Relaxed structures from a DFT study of an N dangling bond (backed by two Ga and one Al) near the interface of Si3N4 on the polar faces of Al0.25Ga0.75N

They can include metastable forms and reference structures, such as a clean host or a free molecule. Learned potentials proposed many of the starting structures, and made any amorphous part.

A reaction's end (Al20Ga55H22N146Si50, charge +1), relaxed in r2SCAN:
293
Lattice="11.4786 0 0 -0.4415 11.4701 0 -0.3003 -0.2072 23.7841" pbc="T T T"
H 7.259 10.317 0.007
N 10.209 1.198 0.467
N 0.043 6.635 0.533
N 9.172 4.413 0.674
N 6.988 1.984 0.768
N 3.826 2.718 0.827
N 0.743 3.527 0.832
N 6.089 5.033 0.759
N 2.129 8.906 0.815
N 10.564 9.688 0.797
N 4.3 11.082 0.771
N 1.649 0.428 0.881
N 3.102 5.81 0.926
N 8.302 7.376 0.905
N 5.243 8.045 0.895
N 7.465 10.423 0.991
Ga 8.732 2.512 1.236
Ga 10.134 7.853 1.32
Al 9.239 10.969 1.301
Ga 6.549 0.282 1.418
Al 0.345 1.739 1.376
Ga 5.699 3.203 1.391
Ga 10.944 4.888 1.394
Ga 7.833 5.578 1.438
Al 4.764 6.273 1.44
Ga 1.79 7.045 1.365
Al 0.825 10.127 1.416
Ga 3.446 0.921 1.468
Ga 2.577 4.111 1.451
Ga 6.985 8.633 1.534
Ga 3.91 9.326 1.488
N 8.796 2.516 3.24
N 9.227 10.94 3.216
N 0.376 1.736 3.254
N 5.661 3.322 3.345
N 10.967 4.845 3.303
N 10.107 7.849 3.277
N 0.867 10.108 3.292
N 6.524 0.211 3.36
N 3.474 0.954 3.375
N 2.575 4.061 3.393
N 7.826 5.551 3.358
N 4.822 6.332 3.36
N 1.735 7.123 3.357
N 6.947 8.616 3.439
N 3.896 9.325 3.408
Ga 10.093 1.238 3.939
Ga 6.999 2.017 3.932
Ga 9.201 4.29 3.949
Al 3.042 5.837 3.923
Ga 10.54 9.654 3.925
Ga 1.687 0.45 3.973
Ga 3.904 2.768 3.99
Ga 0.808 3.525 3.965
Al 6.088 5.061 3.969
Ga -0.032 6.611 3.988
Ga 8.332 7.346 3.972
Al 5.217 8.079 4.01
Al 2.14 8.862 3.99
Ga 7.452 10.434 3.965
Ga 4.35 11.14 4.036
N 6.106 5.045 5.85
N 2.997 5.846 5.842
N 1.695 0.462 5.906
N 10.101 1.229 5.883
N 6.989 1.96 5.894
N 3.895 2.751 5.922
N 0.775 3.542 5.91
N 9.253 4.301 5.893
N -0.03 6.56 5.932
N 8.337 7.363 5.903
N 5.19 8.133 5.884
N 2.161 8.859 5.884
N 10.541 9.655 5.868
N 7.424 10.458 5.911
N 4.368 11.133 5.976
Al 6.55 0.215 6.531
Ga 8.762 2.502 6.512
Ga 5.672 3.263 6.535
Ga 2.57 4.054 6.526
Al 10.982 4.804 6.52
Ga 7.873 5.56 6.495
Ga 4.775 6.322 6.518
Al 1.721 7.098 6.491
Ga 10.113 7.875 6.53
Ga 6.977 8.645 6.503
Al 3.893 9.367 6.524
Ga 9.212 10.917 6.541
Ga 3.46 0.968 6.576
Ga 0.381 1.744 6.57
Ga 0.83 10.141 6.563
N 6.537 0.216 8.43
N 8.759 2.502 8.449
N 10.994 4.791 8.411
N 7.828 5.554 8.426
N 1.727 7.098 8.376
N 6.946 8.626 8.442
N 3.922 9.33 8.408
N 3.424 1.002 8.527
N 0.418 1.701 8.529
N 5.631 3.284 8.486
N 2.612 4.007 8.479
N 4.828 6.316 8.471
N 10.108 7.913 8.466
N 0.847 10.192 8.523
N 9.214 10.915 8.487
Ga 9.201 4.312 9.029
Ga -0.038 6.603 9.027
Ga 8.316 7.36 9.014
Al 5.223 8.091 9.03
Ga 10.087 1.235 9.114
Ga 6.981 1.998 9.093
Al 3.9 2.759 9.107
Ga 0.842 3.519 9.138
Al 6.108 5.034 9.05
Ga 3.022 5.816 9.091
Ga 2.156 8.857 9.117
Ga 7.429 10.408 9.084
Ga 4.312 11.133 9.07
Al 1.719 0.454 9.175
Ga 10.558 9.693 9.194
N 9.195 4.312 10.949
N 6.129 5.001 10.941
N -0.017 6.642 10.946
N 8.344 7.381 10.92
N 5.211 8.087 10.914
N 3.904 2.765 11.003
N 2.965 5.841 11.035
N 7.432 10.411 11.042
N 4.263 11.049 11.005
N 1.688 0.454 11.096
N 10.069 1.295 11.054
N 7.039 1.98 11.06
N 0.818 3.495 11.132
N 2.18 8.805 11.08
N 10.558 9.755 11.208
Ga 10.966 4.867 11.527
Ga 6.466 0.167 11.59
Al 8.786 2.579 11.579
Ga 5.671 3.23 11.633
Ga 7.861 5.62 11.582
Ga 4.784 6.272 11.556
Ga 10.099 7.9 11.602
Ga 6.984 8.596 11.562
Al 3.93 9.267 11.609
Ga 3.477 0.969 11.714
Al 0.352 1.707 11.658
Al 1.67 7.069 11.676
Ga 2.605 4.057 11.785
Ga 9.13 11.025 11.76
Ga 0.944 10.116 11.87
H 0.226 1.508 13.235
H 3.726 1.125 13.292
N 6.093 0.005 13.42
N 8.94 2.944 13.385
N 6.978 8.283 13.449
N 10.792 5.2 13.452
N 8.073 5.77 13.496
N 5.006 6.109 13.452
N 1.394 7.149 13.547
N 9.992 7.817 13.495
N 4.057 8.692 13.556
N 5.576 3.142 13.725
N 2.953 4.274 13.658
N 9.021 -0.005 13.8
N 1.575 9.831 13.813
H 6.549 3.392 13.943
H -0.017 4.533 13.87
Si 9.145 4.565 13.934
Si 8.394 7.415 14.003
Si 5.488 7.618 14.041
H 4.26 9.627 13.95
Si -0.214 6.84 14.114
Si 4.556 4.655 14.211
H 0.441 2.651 14.292
Si 2.382 8.342 14.313
Si 5.603 1.341 14.443
H 9.32 10.97 14.351
Si 6.956 11.18 14.482
Si 8.835 1.72 14.564
N 0.55 3.387 15.004
N 7.257 1.382 15.145
Si 2.172 3.896 15.119
Si 0.895 10.604 15.105
N 1.524 0.806 15.377
N 10.668 10.647 15.527
N 9.2 4.32 15.602
N 3.37 2.737 15.711
N 8.463 7.855 15.712
N 4.656 0.462 15.769
N 10.091 1.835 15.769
N 5.687 7.652 15.754
N 6.587 10.175 15.788
N 4.71 4.835 15.945
N -0.384 6.79 15.868
Si 10.613 3.457 16.025
N 2.805 8.045 16.006
Si -0.103 0.808 16.128
Si 3.022 1.176 16.142
H 9.039 5.115 16.207
N 1.95 5.25 16.248
Si 7.034 8.585 16.291
Si 9.804 7.582 16.744
Si 4.37 7.927 16.746
N 1.281 10.023 16.748
Si 4.541 3.344 16.837
Si 5.265 10.861 16.772
H 6.421 2.061 16.922
Si 0.499 5.75 17.001
Si 3.444 5.393 17.051
Si -0.37 10.196 17.145
Si 2.507 9.164 17.444
N 4.243 9.574 17.388
N 11.071 4.206 17.469
N 5.699 2.365 17.582
H 6.803 6.047 17.695
N 2.595 1.348 17.794
N 10.297 8.914 17.791
N -0.149 0.314 17.858
N 9.395 6.433 17.94
N 6.854 0.117 18.031
N 4.052 6.701 17.953
N 7.081 8.762 18.008
N 3.497 4.004 18.058
H 2.019 0.617 18.185
N 0.604 6.743 18.442
H 8.751 2.138 18.475
Si 7.925 5.992 18.646
Si 7.37 10.354 18.73
Si 2.667 2.733 18.788
Si 10.057 3.885 18.903
Si 5.925 1.274 19.004
N 9.633 2.203 18.98
N 8.35 4.428 19.195
Si 10.564 6.509 19.22
N 2.107 8.846 19.187
Si 10.351 0.68 19.26
N 8.974 10.666 19.362
Si 10.108 9.292 19.49
Si 6.498 8.122 19.568
Si 4.269 6.279 19.671
N 4.978 -0.057 19.816
N 1.29 3.028 19.823
Si 1.604 7.266 19.788
N 10.923 4.976 19.935
N 3.784 2.312 20.003
N 5.421 4.907 20.023
N 2.56 5.857 20.13
N 7.497 6.862 20.104
N 4.89 7.924 20.127
N 6.389 2.478 20.232
N 9.903 7.768 20.171
N 6.636 9.753 20.172
Si 7.104 4.047 20.288
N 2.133 0.315 20.369
Si 1.714 10.057 20.424
Si 1.121 4.658 20.46
N -0.031 9.885 20.452
Si 3.766 0.744 20.646
Si 4.887 3.374 20.605
Si 4.782 9.734 20.65
Si 1.115 1.6 20.887
N 10.978 0.935 20.992
H -0.393 10.707 20.951
Si 8.695 7.376 21.317
N 0.708 7.368 21.419
H 0.159 8.228 21.373
N 3.134 9.877 21.532
Si 7.264 10.094 21.764
N 8.36 0.288 22.012
N 7.342 4.325 22.031
N 0.777 4.822 22.181
N 9.546 6.031 22.217
N 8.217 8.754 22.177
H 7.552 0.834 22.335
N 4.047 0.935 22.337
Si 9.794 1.265 22.345
N 4.504 3.652 22.268
N 5.534 10.146 22.263
N 1.639 2.256 22.413
N 10.096 3.039 22.373
H 5.464 6.152 22.39
Si -0.162 6.24 22.491
Si 8.949 4.413 22.681
Si 5.762 4.761 22.786
Si 4.055 10.825 22.798
Si 3.427 2.422 22.885
Si 0.352 3.349 22.887
H 1.407 0.297 23.646
H 1.909 8.657 23.577
H 10.185 9.439 23.557
H 7.944 7.33 23.678
H 4.973 7.895 23.658

A reaction's end (Al20Ga55H22N146Si50, charge +1), relaxed in r2SCAN:
293
Lattice="11.4786 0 0 -0.4415 11.4701 0 -0.3003 -0.2072 23.7841" pbc="T T T"
H 7.257 10.331 0.007
N 10.194 1.205 0.468
N 0.04 6.63 0.536
N 9.171 4.407 0.672
N 6.987 1.983 0.766
N 3.828 2.724 0.822
N 0.749 3.527 0.831
N 6.085 5.029 0.754
N 3.087 5.808 0.842
N 2.125 8.902 0.823
N 10.559 9.683 0.804
N 4.302 11.085 0.767
N 1.634 0.422 0.928
N 8.295 7.372 0.902
N 5.236 8.047 0.884
N 7.462 10.428 0.992
Ga 8.739 2.494 1.236
Al 0.394 1.673 1.346
Ga 10.124 7.867 1.321
Al 9.244 10.972 1.3
Ga 6.534 0.283 1.417
Ga 3.357 0.889 1.427
Ga 5.692 3.185 1.391
Ga 10.937 4.87 1.396
Ga 7.84 5.574 1.436
Al 4.817 6.285 1.44
Ga 1.726 7.101 1.399
Al 0.83 10.198 1.399
Ga 2.55 4.026 1.473
Ga 6.989 8.642 1.529
Ga 3.902 9.346 1.485
N 8.786 2.516 3.241
N 9.224 10.938 3.218
N 0.359 1.759 3.26
N 5.657 3.322 3.343
N 10.959 4.846 3.303
N 4.786 6.32 3.329
N 1.75 7.097 3.343
N 10.102 7.842 3.278
N 0.859 10.072 3.307
N 6.523 0.209 3.36
N 3.485 0.961 3.37
N 2.577 4.085 3.38
N 7.813 5.55 3.355
N 6.939 8.609 3.434
N 3.892 9.323 3.405
Ga 1.681 0.445 3.917
Ga 10.093 1.242 3.936
Ga 6.996 2.013 3.929
Ga 9.191 4.285 3.948
Ga 10.542 9.653 3.924
Ga 3.905 2.753 3.986
Ga 0.793 3.519 3.965
Al 6.08 5.053 3.963
Al 3.035 5.829 3.977
Ga -0.045 6.606 3.989
Ga 8.328 7.345 3.971
Al 5.208 8.084 4.002
Al 2.137 8.863 3.99
Ga 7.451 10.436 3.962
Ga 4.342 11.15 4.029
N 6.097 5.049 5.842
N 1.691 0.459 5.883
N 10.094 1.229 5.884
N 6.982 1.961 5.893
N 3.888 2.755 5.918
N 0.775 3.546 5.909
N 9.249 4.302 5.891
N 2.994 5.845 5.863
N -0.029 6.561 5.929
N 8.333 7.361 5.901
N 5.186 8.125 5.876
N 2.16 8.847 5.884
N 10.533 9.652 5.87
N 7.418 10.456 5.909
N 4.364 11.129 5.974
Al 6.544 0.214 6.529
Ga 8.758 2.5 6.512
Ga 5.666 3.262 6.532
Ga 2.564 4.046 6.538
Al 10.979 4.803 6.52
Ga 7.869 5.559 6.494
Ga 4.777 6.323 6.53
Al 1.714 7.1 6.505
Ga 10.109 7.877 6.53
Ga 6.973 8.644 6.501
Al 3.89 9.365 6.52
Ga 0.827 10.145 6.549
Ga 9.207 10.917 6.539
Ga 3.449 0.964 6.563
Ga 0.381 1.736 6.557
N 6.535 0.216 8.428
N 8.756 2.502 8.448
N 10.991 4.791 8.411
N 7.823 5.553 8.425
N 1.723 7.097 8.384
N 6.942 8.625 8.44
N 3.92 9.328 8.405
N 3.421 1.002 8.519
N 0.416 1.701 8.522
N 5.628 3.285 8.484
N 2.609 4.006 8.486
N 4.826 6.316 8.476
N 10.104 7.91 8.466
N 0.845 10.191 8.516
N 9.21 10.914 8.486
Ga 9.197 4.312 9.028
Ga -0.043 6.602 9.031
Ga 8.312 7.36 9.014
Al 5.221 8.093 9.033
Ga 10.085 1.235 9.11
Ga 6.979 1.998 9.092
Al 3.898 2.756 9.107
Ga 0.837 3.516 9.137
Al 6.106 5.032 9.054
Ga 3.018 5.815 9.097
Ga 2.153 8.86 9.117
Ga 7.426 10.409 9.083
Ga 4.308 11.134 9.065
Al 1.716 0.454 9.169
Ga 10.557 9.693 9.19
N 9.193 4.313 10.949
N 6.128 5.001 10.943
N -0.018 6.642 10.949
N 8.342 7.381 10.92
N 5.21 8.088 10.916
N 3.902 2.764 11.002
N 2.965 5.841 11.038
N 7.43 10.411 11.041
N 4.262 11.049 11.002
N 1.686 0.454 11.091
N 10.068 1.296 11.051
N 7.038 1.981 11.06
N 0.817 3.495 11.132
N 2.179 8.806 11.08
N 10.557 9.754 11.205
Ga 10.965 4.867 11.53
Ga 6.464 0.167 11.589
Al 8.786 2.579 11.579
Ga 5.67 3.229 11.633
Ga 7.86 5.62 11.584
Ga 4.783 6.273 11.559
Ga 10.097 7.901 11.603
Ga 6.983 8.597 11.564
Al 3.928 9.269 11.61
Ga 3.474 0.968 11.712
Al 0.35 1.706 11.656
Al 1.669 7.071 11.678
Ga 2.604 4.056 11.785
Ga 9.13 11.025 11.757
Ga 0.943 10.117 11.869
H 0.226 1.508 13.234
H 3.718 1.122 13.289
N 6.094 0.007 13.42
N 8.942 2.945 13.386
N 10.793 5.201 13.454
N 8.074 5.771 13.498
N 5.007 6.111 13.454
N 1.395 7.151 13.549
N 9.993 7.819 13.496
N 6.98 8.284 13.45
N 4.058 8.694 13.557
N 5.577 3.142 13.726
N 2.953 4.274 13.658
N 9.023 -0.004 13.8
N 1.574 9.832 13.813
H 6.55 3.393 13.941
H -0.016 4.535 13.873
Si 9.147 4.566 13.936
Si 8.396 7.416 14.006
Si 5.489 7.62 14.043
H 4.261 9.629 13.951
Si -0.212 6.842 14.116
Si 4.557 4.656 14.211
H 0.442 2.652 14.296
Si 2.383 8.345 14.315
Si 5.607 1.343 14.445
H 9.322 10.97 14.351
Si 6.958 11.182 14.482
Si 8.839 1.721 14.565
N 0.551 3.389 15.007
N 7.26 1.383 15.145
Si 2.173 3.897 15.119
Si 0.896 10.606 15.107
N 1.525 0.808 15.377
N 10.669 10.649 15.532
N 9.202 4.322 15.605
N 3.371 2.74 15.712
N 8.466 7.856 15.714
N 4.659 0.465 15.77
N 10.092 1.837 15.772
N 5.689 7.654 15.755
N 6.59 10.177 15.788
N 4.712 4.837 15.945
N -0.38 6.793 15.87
Si 10.615 3.459 16.03
N 2.807 8.048 16.007
Si -0.101 0.81 16.133
Si 3.024 1.178 16.142
H 9.041 5.118 16.208
N 1.952 5.253 16.247
Si 7.037 8.588 16.293
Si 9.808 7.586 16.748
Si 4.371 7.931 16.746
Si 4.542 3.347 16.839
N 1.285 10.027 16.75
Si 5.269 10.864 16.774
H 6.425 2.067 16.922
Si 3.446 5.395 17.049
Si 0.503 5.752 17.003
Si -0.366 10.199 17.15
Si 2.51 9.169 17.447
N 4.247 9.577 17.389
N 11.074 4.21 17.474
N 5.703 2.369 17.583
H 6.811 6.045 17.693
N 2.597 1.351 17.793
N 10.305 8.915 17.797
N -0.145 0.316 17.862
N 9.402 6.436 17.944
N 6.861 0.121 18.03
N 4.053 6.703 17.952
N 7.087 8.766 18.008
N 3.498 4.009 18.059
H 2.028 0.619 18.19
N 0.612 6.74 18.448
H 8.767 2.137 18.466
Si 7.931 5.993 18.646
Si 7.377 10.359 18.732
Si 2.666 2.736 18.787
Si 10.066 3.885 18.91
Si 5.929 1.276 19.004
N 9.64 2.205 18.985
N 8.358 4.43 19.198
Si 10.569 6.512 19.224
N 2.109 8.851 19.191
Si 10.36 0.683 19.271
N 8.981 10.668 19.367
Si 10.116 9.296 19.497
Si 6.503 8.126 19.568
Si 4.277 6.285 19.668
N 4.982 -0.055 19.81
N 1.288 3.03 19.818
Si 1.61 7.272 19.791
N 10.929 4.979 19.946
N 3.787 2.318 19.997
N 5.428 4.912 20.026
N 2.571 5.866 20.146
N 7.501 6.864 20.102
N 4.896 7.926 20.127
N 6.388 2.482 20.233
N 9.91 7.769 20.177
N 6.64 9.756 20.172
Si 7.108 4.045 20.284
N 2.143 0.32 20.367
Si 1.719 10.066 20.433
Si 1.128 4.657 20.46
N -0.025 9.887 20.461
Si 3.774 0.75 20.643
Si 4.885 3.381 20.604
Si 4.785 9.74 20.651
Si 1.125 1.597 20.9
N 10.986 0.938 20.997
H -0.386 10.699 20.976
Si 8.695 7.379 21.317
N 0.714 7.375 21.43
H 0.178 8.244 21.387
N 3.14 9.876 21.531
Si 7.264 10.095 21.767
N 8.367 0.286 22.012
N 7.351 4.32 22.03
N 0.8 4.841 22.198
N 9.546 6.031 22.219
N 8.209 8.748 22.18
H 7.562 0.83 22.346
N 4.078 0.945 22.326
N 4.49 3.668 22.269
N 5.534 10.147 22.262
Si 9.808 1.256 22.361
N 1.665 2.299 22.391
N 10.114 3.043 22.375
H 5.468 6.145 22.395
Si -0.171 6.248 22.486
Si 8.959 4.407 22.681
Si 5.777 4.749 22.778
Si 4.052 10.828 22.799
Si 3.419 2.408 22.88
Si 0.365 3.35 22.885
H 2.729 5.557 23.603
H 4.982 7.922 23.648
H 1.891 8.678 23.584
H 10.199 9.452 23.563
H 7.94 7.331 23.675

A reaction's end (Al20Ga55H22N146Si50, charge +1), relaxed in r2SCAN:
293
Lattice="11.4786 0 0 -0.4415 11.4701 0 -0.3003 -0.2072 23.7841" pbc="T T T"
H 7.311 10.311 0.017
N 10.206 1.196 0.47
N 0.05 6.63 0.539
N 9.181 4.406 0.677
N 6.999 1.974 0.767
N 3.841 2.704 0.83
N 0.76 3.519 0.835
N 6.095 5.019 0.768
N 10.573 9.678 0.822
N 4.325 11.085 0.796
N 1.646 0.412 0.934
N 3.11 5.805 0.926
N 8.311 7.367 0.917
N 5.254 8.04 0.908
N 2.129 8.897 0.859
N 7.482 10.418 1.004
Ga 8.748 2.498 1.248
Ga 10.147 7.856 1.338
Al 9.263 10.965 1.322
Ga 6.568 0.281 1.45
Al 0.415 1.675 1.356
Ga 5.699 3.18 1.404
Ga 10.958 4.868 1.403
Ga 7.842 5.568 1.449
Ga 1.798 7.039 1.389
Al 0.843 10.191 1.43
Ga 3.358 0.896 1.458
Ga 2.59 4.099 1.457
Al 4.769 6.263 1.454
Ga 3.911 9.324 1.505
Ga 6.999 8.628 1.551
N 8.796 2.512 3.249
N 9.235 10.936 3.233
N 0.366 1.752 3.268
N 10.971 4.843 3.31
N 10.11 7.84 3.292
N 0.867 10.078 3.33
N 6.538 0.205 3.38
N 3.497 0.952 3.39
N 5.67 3.316 3.355
N 2.584 4.055 3.399
N 7.831 5.544 3.367
N 4.829 6.326 3.369
N 1.743 7.108 3.374
N 3.904 9.318 3.42
N 6.955 8.611 3.452
Ga 1.688 0.445 3.935
Ga 10.105 1.241 3.945
Ga 7.006 2.014 3.945
Al 3.048 5.826 3.936
Ga 10.553 9.647 3.938
Ga 3.909 2.754 3.994
Ga 0.812 3.515 3.968
Ga 9.208 4.284 3.954
Al 6.093 5.054 3.976
Ga -0.028 6.606 3.996
Ga 8.339 7.339 3.982
Al 5.223 8.074 4.019
Al 2.142 8.854 4.002
Ga 7.466 10.43 3.98
Ga 4.351 11.142 4.042
N 1.698 0.46 5.899
N 10.102 1.227 5.894
N 6.993 1.957 5.906
N 3.9 2.75 5.931
N 0.78 3.542 5.919
N 9.258 4.298 5.9
N 6.111 5.041 5.858
N 3.003 5.842 5.853
N -0.026 6.557 5.942
N 8.341 7.358 5.913
N 5.196 8.128 5.894
N 2.169 8.851 5.899
N 10.541 9.65 5.884
N 7.428 10.454 5.925
N 4.374 11.128 5.987
Al 6.553 0.211 6.537
Ga 8.768 2.498 6.518
Ga 5.674 3.259 6.539
Ga 2.573 4.049 6.529
Al 10.987 4.8 6.525
Ga 7.878 5.555 6.5
Ga 4.779 6.318 6.522
Al 1.725 7.094 6.496
Ga 10.118 7.872 6.536
Ga 6.982 8.641 6.508
Al 3.898 9.364 6.528
Ga 9.217 10.916 6.547
Ga 3.458 0.963 6.569
Ga 0.389 1.738 6.564
Ga 0.836 10.144 6.556
N 6.54 0.215 8.437
N 10.995 4.789 8.419
N 7.83 5.553 8.433
N 1.729 7.096 8.383
N 6.949 8.624 8.449
N 3.925 9.329 8.415
N 3.426 1.001 8.528
N 0.421 1.7 8.533
N 8.761 2.501 8.457
N 5.634 3.283 8.494
N 2.614 4.005 8.486
N 4.831 6.315 8.477
N 10.11 7.91 8.475
N 0.85 10.192 8.526
N 9.216 10.915 8.496
Ga 9.202 4.311 9.03
Ga -0.036 6.602 9.028
Ga 8.318 7.359 9.016
Al 5.225 8.09 9.03
Ga 10.091 1.235 9.114
Ga 6.984 1.997 9.094
Al 3.901 2.757 9.105
Ga 0.844 3.517 9.135
Al 6.11 5.032 9.051
Ga 3.023 5.814 9.09
Ga 2.156 8.856 9.114
Ga 7.432 10.407 9.084
Ga 4.312 11.134 9.066
Al 1.722 0.454 9.174
Ga 10.562 9.692 9.19
N 6.129 5.003 10.943
N 8.344 7.382 10.924
N 5.211 8.088 10.916
N 3.904 2.766 11.005
N 9.194 4.312 10.953
N 2.965 5.842 11.037
N -0.018 6.642 10.95
N 7.433 10.411 11.045
N 4.263 11.05 11.007
N 1.693 0.458 11.103
N 10.071 1.296 11.058
N 7.04 1.979 11.066
N 0.818 3.496 11.134
N 2.179 8.806 11.081
N 10.56 9.756 11.209
Ga 10.966 4.867 11.524
Ga 6.467 0.165 11.585
Al 8.786 2.579 11.579
Ga 5.672 3.232 11.627
Ga 7.861 5.62 11.578
Ga 4.783 6.274 11.55
Ga 10.098 7.902 11.599
Ga 6.983 8.598 11.56
Al 3.928 9.268 11.603
Ga 3.484 0.972 11.709
Al 0.353 1.709 11.658
Al 1.67 7.07 11.673
Ga 2.603 4.059 11.777
Ga 9.131 11.026 11.752
Ga 0.943 10.118 11.862
H 0.227 1.512 13.237
H 3.775 1.145 13.297
N 6.085 -0.004 13.416
N 8.935 2.947 13.387
N 10.787 5.202 13.451
N 8.067 5.773 13.496
N 5.002 6.113 13.45
N 1.39 7.151 13.547
N 9.988 7.821 13.494
N 6.974 8.289 13.45
N 4.052 8.695 13.555
N 5.57 3.148 13.723
N 2.947 4.277 13.654
N 9.01 0.002 13.803
N 1.572 9.834 13.813
H 6.542 3.394 13.945
H -0.022 4.536 13.867
Si 9.14 4.568 13.931
H 4.257 9.632 13.943
Si 8.389 7.416 13.997
Si 5.483 7.621 14.035
Si -0.219 6.842 14.107
Si 4.55 4.66 14.202
H 0.433 2.654 14.285
Si 2.378 8.345 14.306
Si 5.578 1.339 14.42
H 9.309 10.975 14.352
Si 6.946 11.187 14.479
Si 8.821 1.724 14.563
N 0.543 3.385 15.003
N 7.238 1.387 15.139
Si 2.164 3.9 15.11
Si 0.885 10.605 15.1
N 1.515 0.806 15.377
N 10.658 10.651 15.523
N 9.193 4.323 15.601
N 3.36 2.742 15.707
N 8.455 7.856 15.708
N 4.641 0.462 15.764
N 10.077 1.837 15.773
N 5.681 7.658 15.752
N 6.582 10.184 15.792
N 4.702 4.845 15.939
N -0.391 6.791 15.864
Si 10.605 3.457 16.02
N 2.802 8.048 16.003
Si -0.113 0.812 16.123
Si 3.013 1.179 16.136
H 9.036 5.119 16.204
N 1.942 5.257 16.239
Si 7.028 8.591 16.283
Si 9.794 7.578 16.735
Si 4.367 7.934 16.742
N 1.267 10.02 16.747
Si 4.529 3.356 16.826
Si 5.25 10.867 16.76
H 6.4 2.06 16.902
Si 3.435 5.404 17.041
Si 0.49 5.749 16.991
Si -0.384 10.198 17.138
Si 2.501 9.167 17.427
N 4.235 9.58 17.39
N 11.067 4.207 17.465
N 5.686 2.372 17.57
H 6.796 6.046 17.692
N 2.583 1.347 17.791
N 10.28 8.915 17.78
N -0.15 0.315 17.857
N 9.387 6.432 17.936
N 6.825 0.125 18.034
N 3.484 4.017 18.049
N 4.047 6.71 17.951
N 7.077 8.773 18.003
H 1.951 0.645 18.148
N 0.594 6.745 18.433
H 8.761 2.135 18.459
Si 7.918 5.986 18.641
Si 7.365 10.37 18.711
Si 2.652 2.744 18.769
Si 10.057 3.883 18.9
Si 5.912 1.299 18.991
N 9.633 2.204 18.98
N 8.35 4.426 19.194
Si 10.556 6.505 19.214
N 2.095 8.85 19.185
Si 10.354 0.686 19.267
N 8.962 10.677 19.346
Si 10.073 9.287 19.47
Si 6.51 8.124 19.561
Si 4.268 6.282 19.663
N 4.952 -0.084 19.826
N 1.292 3.017 19.823
Si 1.588 7.258 19.774
N 10.925 4.974 19.929
N 3.81 2.323 19.954
N 5.421 4.916 20.016
N 2.561 5.868 20.129
N 7.495 6.863 20.099
N 4.892 7.953 20.125
N 6.386 2.479 20.227
N 9.902 7.765 20.168
N 6.65 9.767 20.166
Si 7.115 4.041 20.297
N 2.158 0.298 20.384
N -0.076 9.903 20.419
Si 1.633 10.063 20.367
Si 1.114 4.647 20.469
Si 3.773 0.79 20.621
Si 4.889 3.39 20.604
Si 4.86 9.778 20.601
Si 1.12 1.589 20.912
H -0.434 10.715 20.945
N 10.985 0.928 20.994
Si 8.698 7.366 21.321
N 0.719 7.386 21.424
H 0.144 8.227 21.37
N 3.066 9.769 21.6
Si 7.285 10.099 21.769
H 3.071 8.783 21.868
N 8.366 0.284 22.019
N 7.35 4.316 22.033
N 0.777 4.829 22.181
N 9.551 6.029 22.214
N 8.212 8.748 22.164
N 5.516 10.142 22.239
N 4.058 0.913 22.306
N 4.508 3.629 22.265
H 7.567 0.825 22.374
Si 9.811 1.256 22.386
N 1.671 2.29 22.391
N 10.114 3.034 22.375
H 5.462 6.124 22.392
Si -0.158 6.242 22.511
Si 8.962 4.401 22.691
Si 5.766 4.738 22.804
Si 3.419 2.402 22.901
Si 0.374 3.349 22.9
Si 4.099 10.859 22.862
H 1.844 8.667 23.623
H 10.228 9.453 23.582
H 7.953 7.31 23.69
H 5.004 7.877 23.673
